Relaxed structures from a DFT study of interstitial O in a stack of amorphous HfO2 between Pt(111) electrodes

They can include metastable forms and reference structures, such as a clean host or a free molecule. Learned potentials proposed many of the starting structures, and made any amorphous part.

A periodic cell (Hf46O93Pt75), relaxed in r2SCAN:
214
Lattice="10.0476 0 0 0.3865 10.0402 0 -0.5314 -0.224 28.2501" pbc="T T T"
Pt 9.049 7.304 0.034
Pt 7.088 9.325 0.015
Pt 4.598 1.189 0.149
Pt 5.411 3.795 0.11
Pt 3.582 5.835 0.144
Pt 6.281 6.423 0.085
Pt 8.969 1.507 2.111
Pt 1.613 2.147 2.168
Pt 7.071 3.541 2.226
Pt 9.796 4.171 2.16
Pt 5.871 8.184 2.25
Pt 6.262 0.865 2.275
Pt 7.836 6.177 2.279
Pt 8.569 8.876 2.257
Pt 1.227 9.46 2.262
Pt 3.484 0.116 2.377
Pt 4.269 2.828 2.401
Pt 2.386 4.811 2.351
Pt 5.09 5.502 2.413
Pt 0.49 6.809 2.354
Pt 3.155 7.513 2.368
Pt 0.477 1.132 4.308
Pt 7.841 0.391 4.504
Pt 5.926 2.409 4.5
Pt 8.631 3.088 4.456
Pt 6.677 5.076 4.534
Pt 7.415 7.737 4.542
Pt 5.483 9.747 4.517
Pt 3.137 1.755 4.625
Pt 1.204 3.826 4.583
Pt 3.882 4.468 4.63
Pt 9.358 5.748 4.613
Pt 4.681 7.122 4.608
Pt 10.087 8.438 4.623
Pt 1.947 6.51 4.725
Pt 2.702 9.133 4.7
O 0.487 1.157 6.355
Pt 4.878 1.261 6.747
Pt 7.523 1.986 6.74
Pt 5.51 3.95 6.725
Pt 2.749 3.404 6.843
Pt 6.215 6.626 6.834
Pt 7.009 9.26 6.813
Pt 8.152 4.766 6.859
Pt 3.522 6.06 6.935
Pt 8.897 7.333 6.935
Pt 4.389 8.647 6.901
Pt 9.531 9.866 6.925
Pt 2.286 0.627 7.033
Pt 0.027 3.005 6.99
Pt 0.824 5.506 7.09
Pt 1.55 8.14 7.13
Pt 4.383 2.794 8.941
Pt 6.352 0.849 9.09
Pt 1.671 2.289 9.128
Pt 7.104 3.472 9.078
Pt 5.241 5.465 9.064
Pt 8.998 1.539 9.215
Pt 2.409 4.968 9.23
Pt 7.814 6.306 9.243
Pt 3.236 7.666 9.238
Pt 5.957 8.261 9.212
Pt 3.699 0.242 9.271
Pt 9.689 4.24 9.392
Pt 0.403 6.959 9.435
Pt 1.306 9.671 9.383
Pt 8.594 8.942 9.476
O 5.315 4.718 11.055
O 2.859 5.056 11.249
O 3.235 7.826 11.303
O 0.956 0.157 11.441
O 9.284 4.293 11.414
Hf 3.864 3.137 11.505
O 10.01 6.809 11.541
Hf 4.844 6.676 11.638
Hf 8.976 0.812 11.866
O 3.758 1.001 11.917
Hf 7.193 4.107 11.858
Hf 7.927 7.97 12.136
Hf 1.388 8.2 12.078
O 5.834 8.369 12.088
O 7.147 -0.011 12.231
Hf 1.009 4.929 12.254
O 6.986 6.109 12.343
O 7.959 2.382 12.575
O 2.182 3.129 12.632
O 5.439 2.981 12.745
O 9.642 8.991 12.984
Hf 5.266 0.175 13.137
Hf 2.076 1.153 13.349
O 0.116 1.676 13.303
O 1.845 6.529 13.313
O 4.641 6.41 13.604
O 2.223 9.078 13.717
O 7.264 4.243 14.043
O 0.114 4.463 14.018
O 7.748 7.73 14.168
O 3.966 1.531 14.346
Hf 8.837 2.802 14.446
O 4.668 9.079 14.539
Hf 6.512 6.107 14.635
Hf 3.243 7.501 14.642
O 6.389 0.892 14.746
Hf 5.561 2.865 14.844
Hf 9.354 8.838 15.156
O 8.908 0.927 15.384
O 1.831 1.224 15.383
O 0.292 7.153 15.491
O 5.046 4.589 15.603
Hf 0.79 5.33 15.78
O 2.707 5.794 15.838
O 7.313 2.89 16.148
Hf 3.659 0.252 16.155
O 9.81 3.385 16.214
O 5.384 7.012 16.151
O 7.717 6.003 16.309
O 3.105 8.382 16.474
O 7.958 8.889 16.576
O 4.889 1.898 16.665
Hf 7.002 0.835 16.823
O 0.509 9.356 16.782
Hf 0.422 1.392 16.902
Hf 4.224 5.644 17.256
Hf 8.24 4.405 17.411
O 5.723 9.54 17.509
Hf 6.753 7.622 17.646
O 2.133 0.486 17.739
O 0.221 5.257 17.75
O 8.714 1.234 17.927
Hf 1.748 8.412 18.008
O 6.018 4.418 18.093
O 3.245 4.025 18.157
Hf 4.813 2.776 18.506
O 0.923 2.689 18.615
O 2.531 6.474 18.585
O 6.537 1.602 18.843
O 5.09 6.842 18.761
O 7.797 6.166 18.899
O 8.323 3.732 19.25
O 4.066 1.116 19.335
Hf 1.448 4.613 19.355
O 0.326 7.973 19.527
O 7.393 8.563 19.451
Hf 2.105 1.319 19.669
O 2.783 8.905 19.686
Hf 8.593 1.809 19.902
Hf 5.742 0.048 20.028
O 0.234 0.511 19.954
Hf 6.606 4.736 20.133
Hf 3.718 7.122 20.311
O 4.95 3.576 20.38
Hf 8.733 7.276 20.423
O 2.299 3.03 20.785
O 0.098 5.383 20.847
O 2.626 5.475 21.002
O 7.427 0.692 21.096
O 5.073 8.564 21.194
Hf 1.241 9.042 21.213
O 5.108 5.872 21.343
O 7.332 3.255 21.37
O 9.721 2.528 21.515
O 7.666 5.822 21.545
O 2.314 0.531 21.641
O 5.038 1.061 21.686
Hf 3.796 3.98 22.038
O 0.019 7.69 22.092
O 2.63 7.762 22.084
O 7.759 8.317 22.211
Hf 8.944 4.252 22.338
Hf 6.198 7.149 22.47
Hf 6.633 1.815 22.738
Hf 1.153 1.914 22.743
Hf 1.342 6.132 22.704
O 0.093 0.082 22.784
Hf 3.884 -0.15 22.87
O 0.947 4.077 23.044
O 5.487 3.561 23.248
O 2.996 2.581 23.342
O 3.03 5.248 23.706
O 9.382 5.763 23.665
Hf 9.162 8.847 23.731
O 5.161 8.293 23.813
O 7.794 0.602 23.95
O 8.043 3.167 23.906
O 5.152 0.908 24.083
O 6.297 6.035 24.113
O 2.495 0.017 24.35
O 0.877 7.555 24.585
O 0.683 2.295 24.75
Hf 2.285 3.783 24.921
Hf 6.138 4.272 25.084
O 8.049 7.749 25.145
Hf 8.872 1.729 25.327
O -0.369 -0.154 25.469
Hf 9.356 6.173 25.588
Hf 5.843 7.622 25.58
Hf 1.928 8.956 25.631
O 4.242 3.296 25.673
Hf 5.026 1.328 25.967
O 6.787 2.255 25.991
O 7.961 4.762 26.049
O 0.97 4.992 25.958
O 3.786 8.138 26.179
O 6.231 9.5 26.289
O 5.425 5.801 26.373
Pt -0.375 2.278 27.949
Pt 1.494 0.282 28.101
Pt 2.248 2.917 28.139
Pt 7.894 4.44 28.123
Pt 0.509 4.946 28.097
Pt 7.018 1.813 28.166
Pt 1.09 7.657 28.194
Pt 3.76 8.275 28.24
Pt 9.285 9.705 28.154

A periodic cell (Hf46O93Pt75), relaxed in r2SCAN:
214
Lattice="10.0476 0 0 0.3865 10.0402 0 -0.5314 -0.224 28.2501" pbc="T T T"
Pt 5.362 3.759 0.019
Pt 9.015 7.287 0.041
Pt 7.06 9.311 0.035
Pt 4.565 1.154 0.134
Pt 6.25 6.39 0.075
Pt 3.543 5.829 0.151
Pt 8.918 1.471 2.111
Pt 7.001 3.519 2.106
Pt 9.778 4.178 2.058
Pt 6.227 0.839 2.287
Pt 1.522 2.095 2.309
Pt 7.794 6.151 2.268
Pt 5.835 8.148 2.259
Pt 8.522 8.845 2.295
Pt 3.453 0.081 2.366
Pt 4.24 2.795 2.386
Pt 2.347 4.792 2.379
Pt 5.055 5.46 2.392
Pt 0.452 6.803 2.364
Pt 3.119 7.492 2.363
Pt 1.161 9.455 2.369
Pt 8.549 3.072 4.214
Pt 5.855 2.363 4.53
Pt 6.655 5.053 4.516
Pt 5.417 9.703 4.526
Pt 7.758 0.366 4.564
Pt 0.372 1.089 4.566
Pt 3.065 1.716 4.59
Pt 1.171 3.779 4.591
Pt 3.901 4.42 4.624
Pt 9.314 5.729 4.591
Pt 4.645 7.074 4.611
Pt 7.371 7.709 4.567
Pt 1.907 6.425 4.727
Pt 10.032 8.421 4.671
Pt 2.645 9.05 4.67
O 8.572 3.107 6.281
Pt 5.57 3.973 6.744
Pt 4.64 1.194 6.766
Pt 6.943 9.282 6.844
Pt 9.332 0.053 6.923
Pt 2.015 0.578 6.911
Pt 7.216 1.77 6.886
Pt 0.354 2.632 6.932
Pt 2.884 3.333 6.858
Pt 8.161 4.985 6.895
Pt 3.499 6.005 6.929
Pt 6.161 6.713 6.869
Pt 4.251 8.634 6.894
Pt 8.918 7.496 6.953
Pt 0.788 5.301 7.078
Pt 1.519 7.994 7.11
Pt 4.491 2.831 8.976
Pt 7.186 3.559 9.076
Pt 5.26 5.524 9.081
Pt 3.714 0.307 9.205
Pt 1.794 2.327 9.232
Pt 2.437 5.006 9.234
Pt 3.26 7.724 9.234
Pt 6.366 0.914 9.321
Pt 9.04 1.636 9.253
Pt 7.846 6.398 9.265
Pt 5.999 8.367 9.256
Pt 1.326 9.779 9.333
Pt 9.793 4.322 9.372
Pt 0.45 7.041 9.423
Pt 8.643 9.038 9.414
O 5.321 4.725 11.073
O 2.869 5.078 11.257
O 3.241 7.845 11.3
O 0.958 0.144 11.424
O 9.297 4.28 11.393
Hf 3.871 3.152 11.521
O 10.002 6.824 11.539
Hf 4.837 6.678 11.648
Hf 8.987 0.824 11.865
O 3.751 1.019 11.946
Hf 7.206 4.109 11.855
Hf 7.943 7.97 12.133
Hf 1.391 8.202 12.075
O 5.843 8.374 12.056
O 7.155 -0.007 12.22
Hf 1.01 4.931 12.25
O 7.001 6.112 12.343
O 7.969 2.388 12.587
O 2.188 3.149 12.65
O 5.455 2.969 12.749
O 9.648 9.001 12.981
Hf 5.274 0.188 13.135
O 0.129 1.681 13.3
O 1.851 6.534 13.31
Hf 2.089 1.16 13.356
O 4.651 6.42 13.612
O 2.219 9.086 13.72
O 7.272 4.249 14.045
O 0.112 4.476 14.015
O 7.756 7.74 14.158
O 3.981 1.54 14.364
Hf 8.849 2.809 14.448
O 4.673 9.086 14.528
Hf 6.527 6.112 14.636
Hf 3.243 7.511 14.64
O 6.402 0.892 14.747
Hf 5.578 2.869 14.849
Hf 9.37 8.847 15.154
O 8.925 0.932 15.386
O 1.846 1.228 15.39
O 0.308 7.162 15.489
O 5.058 4.593 15.605
Hf 0.801 5.337 15.778
O 2.718 5.8 15.838
O 7.331 2.894 16.149
Hf 3.675 0.259 16.156
O 9.828 3.39 16.215
O 5.405 7.017 16.156
O 7.738 6.006 16.306
O 3.122 8.386 16.474
O 7.974 8.892 16.573
O 4.912 1.899 16.671
Hf 7.017 0.838 16.825
O 0.526 9.361 16.782
Hf 0.438 1.397 16.904
Hf 4.238 5.652 17.255
Hf 8.257 4.409 17.413
O 5.743 9.543 17.514
Hf 6.772 7.626 17.648
O 2.151 0.49 17.742
O 0.239 5.263 17.75
O 8.73 1.238 17.929
Hf 1.765 8.417 18.009
O 6.038 4.422 18.095
O 3.264 4.031 18.161
Hf 4.831 2.782 18.509
O 0.942 2.693 18.617
O 2.548 6.479 18.585
O 6.555 1.606 18.848
O 5.107 6.845 18.763
O 7.816 6.169 18.899
O 4.084 1.12 19.338
O 8.343 3.736 19.252
Hf 1.465 4.617 19.354
O 0.344 7.976 19.529
O 7.412 8.566 19.453
Hf 2.124 1.322 19.671
O 2.801 8.908 19.687
Hf 8.611 1.812 19.903
Hf 5.76 0.051 20.03
O 0.253 0.514 19.953
Hf 6.626 4.738 20.135
Hf 3.737 7.124 20.311
O 4.971 3.577 20.384
Hf 8.751 7.279 20.424
O 2.318 3.03 20.791
O 0.119 5.385 20.851
O 2.646 5.475 21.002
O 7.447 0.694 21.099
O 5.09 8.566 21.197
Hf 1.26 9.044 21.213
O 5.128 5.873 21.343
O 7.349 3.257 21.373
O 9.742 2.533 21.514
O 7.686 5.824 21.547
O 2.333 0.532 21.644
O 5.056 1.061 21.689
Hf 3.814 3.979 22.038
O 0.039 7.692 22.094
O 2.648 7.763 22.084
O 7.779 8.318 22.209
Hf 8.962 4.253 22.342
Hf 6.216 7.153 22.468
Hf 6.655 1.812 22.739
Hf 1.172 1.917 22.742
Hf 1.362 6.132 22.702
O 0.11 0.087 22.78
Hf 3.9 -0.148 22.875
O 0.969 4.076 23.047
O 3.019 2.578 23.347
O 5.503 3.557 23.256
O 3.053 5.245 23.706
O 9.407 5.764 23.666
Hf 9.184 8.846 23.729
O 5.18 8.294 23.815
O 8.068 3.154 23.902
O 7.811 0.593 23.951
O 5.173 0.908 24.085
O 6.311 6.034 24.108
O 2.517 0.011 24.366
O 0.901 7.553 24.588
O 0.71 2.296 24.756
Hf 2.303 3.785 24.92
Hf 6.148 4.275 25.081
O 8.07 7.748 25.144
Hf 8.9 1.716 25.324
O -0.339 -0.156 25.458
Hf 9.386 6.183 25.591
Hf 5.858 7.616 25.578
Hf 1.941 8.95 25.646
O 4.255 3.289 25.71
Hf 5.042 1.303 25.974
O 6.815 2.231 25.989
O 7.97 4.772 26.01
O 1.001 4.994 25.957
O 3.799 8.131 26.181
O 6.246 9.485 26.299
O 5.415 5.797 26.356
Pt -0.386 2.245 27.961
Pt 7.012 1.816 28.114
Pt 7.88 4.437 28.06
Pt 0.477 4.919 28.08
Pt 1.449 0.256 28.164
Pt 2.196 2.884 28.244
Pt 1.059 7.642 28.206
Pt 3.739 8.258 28.24
Pt 9.253 9.676 28.219

A periodic cell (Hf46O93Pt75), relaxed in r2SCAN:
214
Lattice="10.0476 0 0 0.3865 10.0402 0 -0.5314 -0.224 28.2501" pbc="T T T"
Pt 9.04 7.272 0.03
Pt 7.067 9.281 0.034
Pt 9.795 9.879 0.034
Pt 4.558 1.113 0.111
Pt 3.567 5.783 0.101
Pt 6.276 6.393 0.058
Pt 8.922 1.456 2.23
Pt 7.081 3.522 2.167
Pt 9.79 4.115 2.156
Pt 6.234 0.799 2.273
Pt 1.582 2.027 2.348
Pt 4.344 2.801 2.293
Pt 2.391 4.7 2.312
Pt 5.133 5.436 2.329
Pt 7.86 6.159 2.264
Pt 0.495 6.754 2.337
Pt 3.165 7.382 2.301
Pt 5.879 8.117 2.253
Pt 8.572 8.827 2.318
Pt 3.503 0.015 2.382
Pt 1.225 9.407 2.426
Pt 3.33 1.814 4.503
Pt 5.973 2.4 4.469
Pt 8.565 3.088 4.475
Pt 1.195 3.702 4.537
Pt 6.713 5.055 4.511
Pt 5.493 9.654 4.545
Pt 7.756 0.319 4.583
Pt 0.229 1.058 4.607
Pt 3.957 4.418 4.557
Pt 9.376 5.718 4.613
Pt 4.773 6.976 4.572
Pt 7.466 7.693 4.587
Pt 2.804 8.776 4.646
Pt 1.974 6.287 4.666
Pt 10.135 8.375 4.701
O 2.017 0.567 5.361
Pt 4.804 1.266 6.721
Pt 5.52 3.96 6.708
Pt 7.492 1.914 6.787
Pt 2.738 3.322 6.782
Pt 8.206 4.682 6.84
Pt 6.273 6.641 6.832
Pt 0.071 2.654 6.861
Pt 3.534 5.984 6.907
Pt 9.014 7.386 6.941
Pt 4.349 8.581 6.888
Pt 7.091 9.298 6.854
Pt 0.82 5.3 7.032
Pt 9.504 0.004 7.058
Pt 1.611 7.966 7.12
Pt 2.358 0.558 7.427
Pt 4.311 2.905 8.903
Pt 7.016 3.546 9.044
Pt 6.166 0.935 9.101
Pt 5.17 5.565 9.05
Pt 1.521 2.477 9.225
Pt 2.315 5.099 9.223
Pt 7.765 6.423 9.177
Pt 5.839 8.384 9.177
Pt 8.866 1.683 9.301
Pt 9.606 4.395 9.306
Pt 3.157 7.863 9.289
Pt 0.373 7.134 9.428
Pt 8.493 9.071 9.415
Pt 1.13 9.879 9.493
Pt 3.437 0.527 9.725
O 5.283 4.769 11.059
O 2.814 5.105 11.244
O 9.251 4.327 11.364
O 3.222 7.883 11.358
Hf 3.836 3.216 11.489
O 0.954 0.185 11.565
Hf 4.833 6.726 11.628
O 9.957 6.859 11.555
Hf 7.17 4.133 11.842
Hf 8.968 0.857 11.908
O 3.764 0.989 11.893
Hf 7.947 7.981 12.142
Hf 1.367 8.207 12.129
O 5.85 8.397 12.055
O 7.158 0.01 12.243
Hf 0.964 4.946 12.243
O 6.992 6.131 12.324
O 7.947 2.425 12.596
O 2.167 3.153 12.629
O 5.413 2.997 12.724
O 9.631 9.014 13.017
Hf 5.278 0.183 13.148
O 1.819 6.537 13.33
Hf 2.046 1.174 13.365
O 0.1 1.728 13.353
O 4.64 6.432 13.593
O 2.21 9.09 13.774
O 7.218 4.268 14.042
O 0.068 4.5 14.011
O 7.728 7.753 14.164
O 3.959 1.533 14.316
Hf 8.803 2.839 14.473
O 4.681 9.086 14.541
Hf 6.499 6.132 14.634
O 6.385 0.924 14.744
Hf 3.248 7.512 14.656
Hf 5.541 2.89 14.834
Hf 9.349 8.86 15.174
O 8.89 0.951 15.405
O 1.832 1.257 15.397
O 0.265 7.167 15.512
O 5.016 4.598 15.61
Hf 0.78 5.349 15.778
O 2.696 5.816 15.849
Hf 3.656 0.264 16.157
O 7.301 2.922 16.154
O 9.807 3.409 16.221
O 5.367 7.023 16.15
O 7.7 6.025 16.312
O 3.108 8.399 16.484
O 7.948 8.91 16.582
O 4.876 1.916 16.657
Hf 7 0.86 16.827
O 0.512 9.377 16.787
Hf 0.42 1.414 16.913
Hf 4.214 5.657 17.268
Hf 8.237 4.435 17.424
O 5.716 9.558 17.503
Hf 6.744 7.638 17.65
O 2.134 0.504 17.746
O 0.22 5.276 17.754
O 8.713 1.25 17.936
Hf 1.749 8.429 18.016
O 6.012 4.436 18.104
O 3.242 4.036 18.169
Hf 4.813 2.788 18.508
O 0.919 2.703 18.63
O 2.53 6.486 18.596
O 6.535 1.614 18.843
O 5.084 6.866 18.759
O 7.795 6.175 18.901
O 4.069 1.128 19.342
O 8.324 3.741 19.253
Hf 1.447 4.629 19.364
O 0.33 7.983 19.532
O 7.392 8.57 19.452
Hf 2.109 1.332 19.679
O 2.789 8.916 19.692
Hf 8.603 1.821 19.911
Hf 5.745 0.059 20.032
O 0.241 0.517 19.957
Hf 6.613 4.735 20.144
Hf 3.723 7.132 20.32
O 4.957 3.577 20.388
Hf 8.74 7.284 20.426
O 2.308 3.037 20.8
O 0.102 5.384 20.85
O 2.633 5.485 21.016
O 7.434 0.697 21.095
O 5.081 8.571 21.197
Hf 1.252 9.049 21.22
O 5.118 5.878 21.341
O 7.349 3.255 21.376
O 9.734 2.53 21.53
O 7.678 5.825 21.548
O 2.326 0.54 21.649
O 5.046 1.064 21.696
Hf 3.804 3.983 22.046
O 0.034 7.691 22.097
O 2.645 7.775 22.095
O 7.776 8.323 22.209
Hf 8.962 4.259 22.349
Hf 6.213 7.155 22.464
Hf 6.648 1.811 22.741
Hf 1.36 6.138 22.729
O 0.105 0.089 22.784
Hf 1.169 1.921 22.759
Hf 3.892 -0.15 22.88
O 0.965 4.08 23.052
O 5.501 3.557 23.242
O 3.015 2.583 23.364
O 3.048 5.246 23.727
O 9.404 5.767 23.676
Hf 9.183 8.849 23.734
O 5.181 8.292 23.813
O 8.044 3.175 23.919
O 7.82 0.605 23.954
O 5.172 0.901 24.093
O 6.329 6.03 24.098
O 2.504 0.011 24.362
O 0.913 7.548 24.585
O 0.704 2.302 24.77
Hf 2.321 3.777 24.949
Hf 6.193 4.262 25.064
O 8.074 7.747 25.144
Hf 8.9 1.715 25.346
O -0.332 -0.154 25.461
Hf 9.382 6.175 25.607
Hf 5.874 7.615 25.572
Hf 1.94 8.945 25.646
O 4.309 3.295 25.697
Hf 5.078 1.308 25.983
O 6.845 2.224 26.012
O 0.983 4.974 25.965
O 7.999 4.751 26.052
O 3.813 8.132 26.166
O 5.461 5.793 26.346
O 6.276 9.48 26.304
Pt -0.387 2.216 28.026
Pt 7.872 4.406 28.124
Pt 0.495 4.897 28.094
Pt 1.446 0.224 28.204
Pt 7.016 1.762 28.198
Pt 2.203 2.844 28.167
Pt 4.852 3.513 28.242
Pt 1.071 7.624 28.18
Pt 3.747 8.225 28.219

A periodic cell (Hf46O93Pt75), relaxed in r2SCAN:
214
Lattice="10.0476 0 0 0.3865 10.0402 0 -0.5314 -0.224 28.2501" pbc="T T T"
Pt 8.997 7.307 0.036
Pt 7.042 9.317 0.019
Pt 4.572 1.203 0.095
Pt 5.382 3.788 0.098
Pt 3.555 5.828 0.117
Pt 6.244 6.422 0.084
Pt 3.471 0.08 2.242
Pt 8.932 1.467 2.227
Pt 7.031 3.518 2.246
Pt 9.747 4.137 2.179
Pt 3.105 7.45 2.235
Pt 5.813 8.147 2.248
Pt 1.132 9.448 2.222
Pt 6.226 0.846 2.272
Pt 1.55 2.074 2.314
Pt 7.785 6.156 2.282
Pt 0.45 6.78 2.322
Pt 8.494 8.845 2.274
Pt 4.249 2.788 2.389
Pt 2.346 4.76 2.363
Pt 5.047 5.467 2.405
Pt 2.664 9.03 4.349
Pt 7.812 0.327 4.548
Pt 5.862 2.359 4.515
Pt 8.575 3.031 4.477
Pt 6.619 5.045 4.533
Pt 5.44 9.718 4.491
Pt 0.438 1.026 4.569
Pt 3.114 1.73 4.592
Pt 1.173 3.758 4.591
Pt 3.853 4.463 4.64
Pt 9.314 5.7 4.581
Pt 4.64 7.111 4.615
Pt 7.368 7.708 4.566
Pt 10.06 8.367 4.623
Pt 1.904 6.431 4.709
O 2.718 9.092 6.37
Pt 4.743 1.219 6.731
Pt 5.48 3.904 6.733
Pt 7.442 1.922 6.756
Pt 8.142 4.607 6.82
Pt 7.151 9.287 6.84
Pt 9.396 -0.036 6.92
Pt 1.954 0.926 6.937
Pt 0.004 2.711 6.888
Pt 2.721 3.443 6.878
Pt 3.524 6.061 6.949
Pt 6.282 6.562 6.854
Pt 8.893 7.266 6.896
Pt 4.581 8.601 6.934
Pt 0.736 5.283 7.066
Pt 1.384 7.853 7.26
Pt 4.349 2.78 8.959
Pt 3.614 0.23 9.093
Pt 6.289 0.828 9.09
Pt 7.073 3.446 9.099
Pt 5.215 5.439 9.07
Pt 8.946 1.542 9.246
Pt 2.374 4.966 9.242
Pt 7.813 6.248 9.21
Pt 3.248 7.621 9.232
Pt 1.634 2.331 9.262
Pt 9.676 4.226 9.347
Pt 5.985 8.234 9.262
Pt 1.239 9.715 9.345
Pt 8.59 8.938 9.402
Pt 0.377 6.956 9.511
O 5.295 4.734 11.084
O 2.833 5.074 11.248
O 3.232 7.868 11.292
O 0.957 0.141 11.424
O 9.283 4.264 11.382
Hf 3.854 3.151 11.525
Hf 4.837 6.703 11.644
O 9.938 6.813 11.615
Hf 8.986 0.831 11.876
Hf 7.186 4.112 11.861
O 3.743 1.036 11.958
Hf 7.94 7.974 12.146
Hf 1.374 8.193 12.086
O 5.838 8.391 12.076
O 7.155 0.002 12.203
Hf 0.987 4.931 12.252
O 6.988 6.119 12.339
O 7.967 2.395 12.593
O 5.454 2.962 12.743
O 2.183 3.158 12.666
O 9.644 9.017 12.991
Hf 5.275 0.209 13.132
O 0.13 1.692 13.306
O 1.857 6.533 13.306
Hf 2.089 1.164 13.358
O 4.648 6.44 13.61
O 2.21 9.087 13.718
O 7.257 4.255 14.045
O 0.095 4.486 14.017
O 7.75 7.748 14.165
O 3.975 1.562 14.373
Hf 8.841 2.816 14.453
O 4.663 9.111 14.531
Hf 6.519 6.121 14.639
Hf 3.242 7.524 14.642
O 6.404 0.907 14.744
Hf 5.574 2.88 14.85
Hf 9.366 8.856 15.16
O 8.922 0.942 15.391
O 1.844 1.223 15.394
O 0.305 7.17 15.482
O 5.053 4.606 15.605
Hf 0.8 5.347 15.777
O 2.716 5.815 15.839
Hf 3.661 0.279 16.157
O 7.33 2.906 16.151
O 9.83 3.397 16.216
O 5.402 7.032 16.158
O 7.735 6.015 16.304
O 3.121 8.402 16.476
O 7.965 8.903 16.572
O 4.918 1.902 16.674
Hf 7.013 0.85 16.83
O 0.519 9.367 16.787
Hf 0.43 1.406 16.91
Hf 4.236 5.664 17.257
Hf 8.257 4.422 17.413
O 5.751 9.553 17.554
O 2.142 0.503 17.746
O 0.238 5.276 17.747
Hf 6.771 7.636 17.654
O 8.725 1.244 17.933
Hf 1.765 8.429 18.011
O 6.035 4.436 18.094
O 3.259 4.041 18.156
Hf 4.828 2.796 18.51
O 0.932 2.707 18.622
O 2.549 6.491 18.585
O 6.554 1.626 18.85
O 5.107 6.853 18.766
O 7.817 6.177 18.897
O 4.077 1.137 19.333
O 8.342 3.746 19.252
Hf 1.463 4.63 19.357
O 0.347 7.982 19.528
O 7.419 8.572 19.457
Hf 2.119 1.34 19.674
O 2.802 8.92 19.688
Hf 8.61 1.824 19.908
Hf 5.756 0.058 20.009
O 0.249 0.524 19.953
Hf 6.626 4.749 20.133
Hf 3.736 7.136 20.312
O 4.97 3.59 20.383
Hf 8.754 7.287 20.424
O 2.318 3.051 20.785
O 0.114 5.391 20.85
O 2.64 5.494 21.005
O 7.443 0.701 21.092
O 5.093 8.575 21.189
Hf 1.26 9.056 21.212
O 5.124 5.882 21.345
O 7.355 3.267 21.372
O 9.739 2.534 21.53
O 7.685 5.834 21.545
O 2.33 0.549 21.641
O 5.053 1.07 21.676
Hf 3.813 3.997 22.037
O 0.037 7.702 22.089
O 2.651 7.782 22.089
O 7.778 8.331 22.213
Hf 8.965 4.265 22.346
Hf 6.217 7.161 22.465
Hf 6.649 1.824 22.727
Hf 1.36 6.148 22.71
O 0.112 0.092 22.785
Hf 1.173 1.923 22.759
Hf 3.902 -0.143 22.859
O 0.966 4.09 23.051
O 5.505 3.572 23.245
O 3.016 2.598 23.345
O 3.049 5.265 23.711
O 9.402 5.777 23.671
Hf 9.176 8.861 23.725
O 5.184 8.305 23.807
O 7.817 0.624 23.947
O 8.051 3.187 23.918
O 5.176 0.915 24.071
O 6.323 6.044 24.108
O 2.512 0.04 24.34
O 0.899 7.568 24.567
O 0.7 2.311 24.766
Hf 2.309 3.801 24.924
Hf 6.168 4.282 25.078
O 8.07 7.763 25.148
Hf 8.887 1.742 25.335
O -0.353 -0.135 25.458
Hf 9.384 6.19 25.597
Hf 5.864 7.625 25.572
Hf 1.934 8.971 25.613
O 4.268 3.306 25.679
Hf 5.056 1.337 25.952
O 6.822 2.256 26.014
O 0.983 4.987 25.961
O 7.981 4.779 26.06
O 3.797 8.135 26.134
O 6.237 9.503 26.288
O 5.435 5.806 26.362
Pt -0.413 2.279 28.028
Pt 1.444 0.299 28.103
Pt 7.869 4.444 28.131
Pt 0.477 4.967 28.119
Pt 1.028 7.665 28.107
Pt 6.983 1.808 28.21
Pt 2.193 2.916 28.224
Pt 3.706 8.284 28.171
Pt 9.237 9.707 28.18
